Relaxed structures from a DFT study of the aqueous cleavage of the Ge-Ge bond of GeH2(GeH3)-GeH3 (a cluster model of germanium) by F⁻ with NH4⁺; 3 further explicit waters, its parts already together

They can include metastable forms and fragments. Learned potentials proposed many of the starting structures.

The reactants' complex (1 F, 3 Ge, 18 H, 1 N and 3 O atoms, singlet), relaxed in B3LYP-D4 in a continuum of water:
26
pbc="F F F"
Ge 1.753 -2.026 -1.094
Ge 0.681 0.03 -1.837
Ge -1.629 -0.4 -2.482
F 0.808 0.447 2.447
N -1.22 -0.84 1.433
O -2.495 1.586 0.634
O -0.169 2.691 1.584
O 3.304 0.385 1.706
H 1.805 -3.054 -2.245
H 0.964 -2.656 0.073
H 3.2 -1.777 -0.613
H 1.452 0.606 -3.046
H 0.728 1.085 -0.713
H -1.687 -1.052 -3.88
H -2.456 0.905 -2.525
H -2.304 -1.359 -1.48
H -1.744 -1.374 2.132
H -0.354 -0.396 1.871
H -0.948 -1.467 0.669
H -1.814 -0.068 1.058
H -2.557 1.718 -0.324
H -1.677 2.072 0.911
H 0.393 2.968 0.845
H 0.254 1.852 1.926
H 3.37 -0.254 0.981
H 2.344 0.377 1.968

The products' complex (1 F, 3 Ge, 18 H, 1 N and 3 O atoms, singlet), relaxed in B3LYP-D4 in a continuum of water:
26
pbc="F F F"
Ge 0.043 -0.934 -1.136
Ge 1.216 0.153 0.695
Ge 0.104 -4.1 1.483
F 2.651 0.672 -0.9
N -1.194 2.773 -1.125
O -2.14 1.195 1.008
O 1.456 2.634 -2.028
O -0.091 -0.112 2.111
H 0.964 -1.943 -1.855
H -1.202 -1.702 -0.638
H -0.429 0.093 -2.188
H 2.403 -0.579 1.345
H 1.164 1.676 0.879
H -0.868 -3.186 2.252
H -0.628 -4.727 0.285
H 0.606 -5.212 2.421
H -0.178 2.681 -1.385
H -1.46 2.145 -0.325
H -1.39 3.746 -0.868
H -1.767 2.529 -1.94
H -2.742 0.532 0.637
H 1.296 -3.268 0.982
H 1.966 1.882 -1.597
H 1.943 3.439 -1.796
H -1.422 0.664 1.464
H -0.303 -1.052 2.221

An intermediate (1 F, 3 Ge, 18 H, 1 N and 3 O atoms, singlet), relaxed in B3LYP-D4 in a continuum of water:
26
pbc="F F F"
Ge 0.607 0.232 2.65
Ge -0.745 -1.32 1.353
Ge 2.448 -2.209 0.029
F -2.442 -0.499 1.509
N -2.297 1.433 -0.536
O 1.253 0.333 -1.888
O 0.331 2.471 -0.385
O -1.365 -0.116 -2.725
H -0.259 1.437 3.067
H 1.132 -0.482 3.908
H 1.796 0.723 1.808
H -1.098 -2.682 1.97
H -0.688 -1.307 -0.176
H 2.444 -3.792 -0.218
H 3.547 -2.268 1.192
H 1.215 -2.299 1.097
H 0.745 1.723 -0.878
H -2.527 0.804 0.254
H -3.054 2.107 -0.687
H -2.136 0.864 -1.398
H 1.677 -0.412 -1.381
H 1.897 0.563 -2.577
H -1.4 1.93 -0.336
H 0.797 2.5 0.464
H -0.411 0.003 -2.503
H -1.466 0.26 -3.612

An intermediate (1 F, 3 Ge, 18 H, 1 N and 3 O atoms, singlet), relaxed in B3LYP-D4 in a continuum of water:
26
pbc="F F F"
Ge 1.49 -1.451 -0.208
Ge 2.032 0.243 1.452
Ge -2.636 -1.7 -1.232
F 3.305 1.19 0.388
N -0.903 1.657 -0.87
O -1.754 0.101 1.447
O 1.765 2.311 -1.525
O 0.366 -0.725 2.891
H 2.805 -1.91 -0.871
H 0.805 -2.66 0.452
H 0.568 -0.867 -1.29
H 2.986 -0.106 2.6
H 1.125 1.456 1.684
H -4.013 -2.034 -1.98
H -2.135 -0.67 -2.363
H -1.843 -2.944 -1.851
H -1.049 1.246 0.073
H -1.251 0.973 -1.558
H -1.449 2.52 -0.953
H 0.109 1.861 -1.058
H -2.533 0.429 1.922
H -2.111 -0.551 0.777
H 1.988 1.905 -2.376
H 2.407 1.927 -0.885
H -0.483 -0.508 2.422
H 0.409 -1.694 2.911
